Relaxed structures from a DFT study of an O vacancy near the interface of amorphous HfO2 on amorphous Al2O3

They can include metastable forms and reference structures, such as a clean host or a free molecule. Learned potentials proposed many of the starting structures, and made any amorphous part.

A periodic cell (Al104Hf80O315), relaxed in HSE06:
499
Lattice="11 11 0 -11 11 0 0 0 23.3476" pbc="T T T"
Al 3.315 7.172 0.014
Al 3.315 18.16 0.009
O 0.755 4.53 0.141
Hf 0.049 6.568 0.24
O 0.759 15.523 0.151
Hf 0.051 17.559 0.238
Hf 1.199 9.511 0.34
Hf 1.189 20.519 0.332
Hf -6.314 13.293 0.373
Hf 4.694 13.297 0.437
O -1.322 3.08 0.498
O 3.759 5.461 0.518
O -8.61 11.201 0.453
O 2.418 11.181 0.531
O -1.323 14.079 0.517
O 3.758 16.443 0.51
O -3.832 7.27 0.617
O 7.161 7.275 0.604
Hf -6.442 10.09 0.813
Hf -2.812 12.831 0.809
Hf 8.17 12.851 0.796
Hf 4.53 9.999 0.969
O -0.924 8.249 1.145
Hf -2.919 8.957 1.062
Hf 8.089 8.953 1.084
O 1.754 7.614 1.157
O 1.739 18.615 1.151
O -0.927 19.237 1.153
O -6.552 7.789 1.296
O 4.43 7.825 1.327
O -2.354 10.998 1.501
O 8.595 10.995 1.464
O -3.53 4.977 1.571
O -3.541 15.981 1.59
O 1.004 1.951 1.671
O -4.664 9.917 1.667
O 1.003 12.951 1.681
Hf -5.652 5.824 1.841
O 6.329 9.83 1.793
Hf 5.34 5.797 1.857
O -6.576 12.053 1.856
O -0.814 5.649 2
O 4.406 12.141 1.997
O -5.953 14.73 1.951
O 5.055 14.749 1.956
O -0.819 16.643 2.009
Hf 0.082 3.782 2.143
Hf 0.08 14.781 2.152
O 0.885 9.87 2.349
O 0.868 20.895 2.336
O -7.587 9.909 2.459
O 3.432 9.933 2.632
O -3.931 12.767 2.619
O 7.063 12.764 2.61
Hf -8.637 11.692 2.701
Hf 2.355 11.725 2.75
Hf 2.942 18.999 2.994
O 1.63 4.43 3.06
Hf 2.9 8 3.055
Hf -0.337 8.352 3.146
O -2.579 9.025 3.141
O 1.633 15.421 3.066
Hf -0.302 19.337 3.146
O 8.454 9.038 3.16
Hf -2.57 5.267 3.306
O 3.896 6.27 3.31
Hf -2.564 16.269 3.325
O 3.921 17.27 3.316
Hf -3.593 10.896 3.351
Hf 7.401 10.895 3.362
O -1.453 3.491 3.518
O -4.392 6.458 3.484
O -1.455 14.492 3.532
O -4.4 17.462 3.493
O 1.178 7.21 3.695
Hf 5.297 13.639 3.665
Hf -5.672 13.652 3.667
O 1.225 18.204 3.687
O -7.466 12.788 4.061
O 3.493 12.822 4.134
O -1.581 6.965 4.176
O -1.565 17.965 4.177
O -3.901 3.969 4.329
O -3.904 14.967 4.337
O -9.701 11.845 4.423
O 1.27 11.859 4.445
O -2.031 11.562 4.485
O 8.98 11.571 4.473
Hf 2.615 5.159 4.61
O -6.475 15.232 4.61
O 4.515 15.23 4.619
Hf 2.609 16.177 4.608
Hf -3.537 7.931 4.723
Hf 7.474 7.934 4.726
O -4.65 9.745 4.671
O 6.373 9.75 4.72
O -7.733 8.628 4.844
O 3.246 8.53 4.933
O -0.24 9.162 4.974
Hf 8.397 13.514 5.043
O -0.221 20.157 4.971
Hf -2.599 13.509 5.056
O -4.528 12.566 5.162
O 6.465 12.565 5.153
Hf -0.224 11.109 5.486
Hf 10.788 11.111 5.464
O 1.923 3.507 5.56
Hf -5.283 5.559 5.636
O 1.919 14.526 5.582
Hf -5.273 16.561 5.641
O -3.241 17.044 5.744
O -3.253 6.052 5.756
O -5.236 7.591 5.85
O 5.78 7.589 5.867
O 1.328 6.05 6.039
Hf -6.347 9.29 5.994
Hf 4.654 9.28 6.017
O 1.32 17.061 6.048
O -0.936 5.091 6.138
Hf -0.478 7.179 6.083
O -6.809 11.275 6.083
O 4.183 11.261 6.092
Hf -8.361 12.619 6.059
Hf 2.635 12.632 6.092
O -0.939 16.091 6.145
Hf -0.486 18.185 6.093
O -0.7 2.08 6.171
O -2.433 8.62 6.212
O 8.586 8.605 6.219
O -0.713 13.077 6.182
O 3.807 16.909 6.435
O 3.817 5.88 6.45
O -9.579 11.022 6.812
O 1.416 11.02 6.827
O -2.877 3.172 6.905
O -2.883 14.172 6.913
Hf 0.649 4.117 7.009
O -6.642 13.813 6.997
O 4.35 13.805 7.012
Hf 0.644 15.128 7.019
Hf -5.338 12.241 7.191
Hf 5.658 12.233 7.191
O 0.914 8.204 7.31
O 0.912 19.209 7.314
O -1.091 10.621 7.41
O 9.911 10.627 7.393
O -4.728 4.996 7.51
Hf -2.572 5.11 7.478
O -3.261 11.819 7.526
O 7.737 11.818 7.512
O -4.718 16.008 7.515
Hf -2.57 16.108 7.488
Hf 2.549 6.955 7.646
Hf -3.067 9.833 7.59
Hf 7.936 9.833 7.582
O -5.106 10.113 7.666
O 5.894 10.11 7.68
Hf 2.543 17.957 7.656
O 1.622 2.412 7.815
O -7.303 8.697 7.809
O 3.706 8.69 7.83
O 1.604 13.419 7.836
O -1.419 6.935 7.854
O -1.419 17.93 7.864
Hf -1.562 1.798 8.074
Hf -1.563 12.798 8.09
O -0.914 3.801 8.417
O 1.524 5.319 8.388
Hf 0.65 9.935 8.362
O -0.925 14.804 8.427
O 1.519 16.322 8.399
Hf 0.65 20.944 8.354
Hf -6.111 15.026 8.62
Hf 4.895 15.019 8.633
O -7.108 11.78 8.678
O 3.882 11.777 8.684
O 6.009 13.345 8.936
O -4.991 13.359 8.931
O 4.138 5.889 9.312
O 4.135 16.885 9.309
O 0.005 0.808 9.363
O -2.611 9.23 9.38
O 8.39 9.239 9.376
Hf -6.712 9.911 9.405
Hf 4.287 9.911 9.42
O 0.001 11.804 9.374
O -2.615 5.474 9.529
O -2.618 16.476 9.54
Hf -8.768 12.648 9.601
Hf 2.224 12.645 9.614
O 3.191 3.505 9.672
O -8.868 10.332 9.732
O 2.128 10.329 9.743
O 3.192 14.501 9.684
Hf -1.577 7.327 9.867
O 2.228 7.297 9.91
O -0.007 8.677 9.915
Hf -1.576 18.328 9.871
O 2.232 18.299 9.912
O -0.005 19.682 9.911
O -2.11 2.174 9.989
O -5.211 8.448 10.011
O 5.795 8.448 10.024
O -2.118 13.175 10.001
Hf 2.208 5.23 10.279
Hf 2.205 16.224 10.286
O -5.148 10.932 10.425
O 5.848 10.931 10.438
Hf -1.41 4.054 10.52
Hf -1.416 15.054 10.53
O 0.79 3.818 10.573
O 0.787 14.811 10.576
O -5.386 14.974 10.799
O 5.621 14.974 10.793
Hf -6.457 7.129 10.87
Hf 4.55 7.126 10.876
Hf -5.403 12.884 10.873
Hf 5.592 12.881 10.882
O -0.494 6.049 11.021
O -0.494 17.05 11.023
Hf -3.753 9.597 11.074
Hf 7.251 9.601 11.076
O -7.37 8.943 11.221
O 3.632 8.936 11.227
O -7.287 12.503 11.247
Hf -0.799 0.849 11.292
Hf 1.518 8.876 11.343
Hf -0.802 11.845 11.302
O 3.71 12.495 11.258
Hf 1.518 19.875 11.336
O -2.632 7.859 11.499
O -2.632 18.862 11.499
O 1.289 1.458 11.573
O 1.284 12.453 11.584
O -2.75 11.262 11.769
O 8.253 11.271 11.766
O -2.752 4.426 12.045
O 3.209 5.949 12.009
O -4.858 6.482 12.022
O 6.142 6.477 12.037
O 3.205 16.954 12.006
O -0.83 2.702 12.108
Al -4.479 4.739 12.056
O -0.008 10.111 12.107
O -0.835 13.701 12.116
O -2.762 15.423 12.056
Al -4.491 15.732 12.068
O -0.003 21.118 12.103
Al 0.871 3.18 12.23
Al 0.867 14.178 12.235
Al -8.262 12.212 12.726
Al 2.735 12.208 12.738
O -4.528 13.064 12.695
O 6.467 13.071 12.7
Al -0.26 6.264 12.773
O 1.112 7.437 12.824
Al -0.262 17.264 12.777
O 1.108 18.441 12.822
Al -3.519 7.312 12.979
O -4.169 9.076 13.001
O 6.838 9.079 13.005
Al -3.515 18.314 12.98
O 0.63 4.768 13.121
O 0.63 15.769 13.121
O -8.876 10.48 13.24
O 2.127 10.462 13.228
Al -2.88 12.313 13.329
Al 8.12 12.324 13.324
O 2.224 2.898 13.376
O 2.225 13.9 13.373
O -1.936 6.321 13.57
Al 2.733 6.603 13.627
O -6.745 11.642 13.633
O -1.941 17.32 13.568
Al 2.73 17.607 13.627
O 4.246 11.645 13.657
O -1.175 11.726 13.676
O 9.829 11.736 13.675
O -4.418 4.594 13.85
Al -10.666 10.669 13.877
Al 0.333 10.658 13.881
O -4.437 15.556 13.862
Al -2.632 4.537 13.972
O -7.478 8.201 14.001
O 3.536 8.187 14.001
Al -2.642 15.523 13.974
Al -5.369 12.536 14.187
Al 5.627 12.542 14.199
O -2.372 2.803 14.29
Al -7.421 10.029 14.264
Al 3.574 10.016 14.269
O -2.377 13.79 14.298
O 4.366 5.848 14.497
O -3.986 11.454 14.527
O 7.02 11.463 14.521
O 4.367 16.868 14.467
Al 1.5 4.089 14.687
O -4.259 7.302 14.745
O 6.745 7.291 14.743
Al -4.179 9.686 14.666
Al 6.824 9.699 14.668
Al 1.505 15.08 14.687
O 0.847 1.194 14.918
Al -0.79 2.111 14.918
O 0.85 12.186 14.906
Al -0.79 13.096 14.921
Al -6.125 7.53 15.017
Al 4.886 7.518 15.023
O 1.942 5.838 15.075
Al -5.627 15.585 15.142
Al 5.383 15.619 15.121
O 1.944 16.831 15.073
O -0.193 9.62 15.213
O -0.192 20.628 15.21
O -5.838 9.498 15.291
O 5.168 9.492 15.295
O -0.184 3.805 15.361
O -5.78 13.756 15.425
O 5.228 13.813 15.382
O -0.181 14.79 15.355
O -2.792 9.166 15.63
O 8.212 9.168 15.627
O -2.59 5.2 15.812
O 3.065 10.809 15.782
O -7.899 10.854 15.781
O -2.588 16.182 15.797
Al -2.807 7.293 15.899
Al -2.807 18.289 15.89
O 2.393 3.203 15.993
Al 2.184 12.34 16.043
Al -8.816 12.361 16.044
O 2.393 14.191 15.992
O -1.033 7.071 16.22
O -1.037 18.067 16.207
O -1.381 12.189 16.326
O 9.619 12.208 16.32
Al -0.764 5.187 16.447
Al -1.711 10.399 16.376
Al 9.308 10.411 16.352
Al -0.771 16.167 16.435
Al 0.042 8.449 16.507
Al 0.035 19.445 16.501
O -6.718 7.319 16.674
O 4.303 7.34 16.689
Al 2.277 6.258 16.809
Al 2.262 17.253 16.809
O -5.154 15.873 16.881
O 5.831 15.891 16.879
Al -6.683 10.313 17.017
Al 4.345 10.319 16.999
O 1.613 7.918 17.154
Al -5.49 13.37 17.198
Al 5.503 13.419 17.153
O 1.604 18.916 17.152
Al -3.389 4.694 17.348
O 5.298 11.745 17.304
Al -3.37 15.644 17.332
O 0.707 16.497 17.349
O 0.734 5.491 17.352
O -3.758 13.835 17.376
O 7.244 13.873 17.374
O -3.666 7.175 17.489
O -5.66 11.688 17.485
O -3.651 18.162 17.486
O -0.661 9.692 17.636
O -3.016 10.972 17.642
O 8.008 10.978 17.615
Al -2.494 12.64 17.579
Al 8.494 12.659 17.565
O -0.659 20.698 17.628
O 2.473 12.549 17.75
O -8.48 12.555 17.749
Al 2.553 3.393 17.779
Al -5.413 7.616 17.804
Al 5.611 7.63 17.814
Al 2.522 14.386 17.783
O 3.196 5.174 17.899
O -1.428 15.364 17.938
O 3.171 16.171 17.9
O -1.399 4.415 17.966
O -5.544 9.32 18.003
O 5.528 9.35 18.023
O -8.077 10.074 18.199
O 2.963 10.076 18.202
O -6.587 14.17 18.426
O 4.398 14.171 18.409
Al 4.879 15.983 18.449
Al 4.91 4.985 18.453
Al 2.113 8.667 18.68
Al 6.877 10.25 18.706
Al -4.281 10.354 18.685
Al 2.094 19.654 18.688
O 1.19 3.524 18.955
Al 0.183 5.009 19.023
O 1.154 14.544 18.95
Al 0.141 16.046 19.029
O -1.874 2.075 19.127
O -3.385 5.163 19.084
O -3.396 16.115 19.068
O -5.701 6.581 19.17
O 5.321 6.585 19.174
Al -0.314 10.382 19.233
O -1.887 13.042 19.15
Al -0.309 21.382 19.229
Al -3.053 7.046 19.292
Al -8.292 11.506 19.254
Al 2.677 11.512 19.25
Al -3.001 17.961 19.267
O -3.538 8.927 19.527
O 7.654 8.858 19.506
O -10.127 11.626 19.548
O -1.279 17.855 19.5
Al -2.186 3.87 19.588
O -1.35 7.036 19.551
O 0.847 11.643 19.556
Al -2.192 14.829 19.591
O 0.691 9.011 19.677
O 0.655 19.982 19.672
O 3.053 7.924 19.939
O 1.078 6.272 19.955
O 1.113 17.257 19.952
O 3.046 18.937 19.951
O 6.703 11.439 20.086
Al 1.016 2.288 20.201
O -4.355 11.44 20.185
Al 0.997 13.312 20.203
O -8.232 12.981 20.3
O 2.749 13 20.281
O -5.651 15.443 20.281
O 5.35 15.443 20.265
O -1.564 10.772 20.381
O 9.447 10.804 20.376
Al -7.037 14.235 20.398
Al 3.974 14.219 20.385
O -0.731 4.253 20.539
Al -0.016 7.593 20.459
O -7.168 10.633 20.53
O 3.779 10.653 20.535
Al -2.763 12.268 20.544
Al 8.262 12.3 20.521
O -0.744 15.221 20.548
Al -0.01 18.546 20.451
Al 2.665 6.329 20.77
Al 2.683 17.321 20.774
O -3.182 14.039 20.861
O 7.84 14.061 20.858
Al -5.284 6.099 20.977
Al 5.717 6.101 20.986
O -3.785 7.043 21.021
O -3.74 17.983 20.994
O 2.963 4.556 21.103
Al 3.978 8.899 21.137
O 2.983 15.545 21.111
Al 7.247 8.72 21.212
Al -3.818 8.785 21.25
Al -7.032 8.898 21.162
Al 5.283 11.319 21.248
Al -5.761 11.349 21.431
O 5.07 13.255 21.412
O 5.663 9.384 21.525
O -5.972 13.298 21.494
Al 6.384 14.503 21.638
O -6.681 6.986 21.703
O 4.319 6.98 21.711
Al -4.611 14.512 21.658
O -5.387 9.42 21.809
O 0.475 2.428 21.895
O 0.49 13.429 21.915
Al -1.436 10.637 22.12
Al 9.526 10.644 22.122
O 0.084 8.111 22.172
O 0.048 19.069 22.156
Al -0.624 3.891 22.345
O -2.486 12.027 22.312
O 8.467 12.029 22.297
O -4.597 5.114 22.396
O 1.939 6.366 22.421
O -2.607 9.337 22.425
O 8.384 9.324 22.426
Al -0.622 14.876 22.358
O -4.604 16.113 22.421
O 1.941 17.355 22.42
O -1.552 5.551 22.715
O -1.557 16.533 22.726
O -7.912 8.973 22.769
O 3.129 8.982 22.78
Al 2.504 4.591 22.889
O -10.948 10.948 22.877
O 0.093 10.964 22.877
Al 2.507 15.573 22.887
O 5.173 11.405 23.025
O 2.813 2.835 23.215
O 2.831 13.812 23.222
Al 1.345 1.595 23.271
Al -3.217 5.74 23.322
Al 1.356 12.571 23.287
O -4.375 13.698 23.295
O 6.619 13.739 23.293
Al -3.216 16.737 23.34
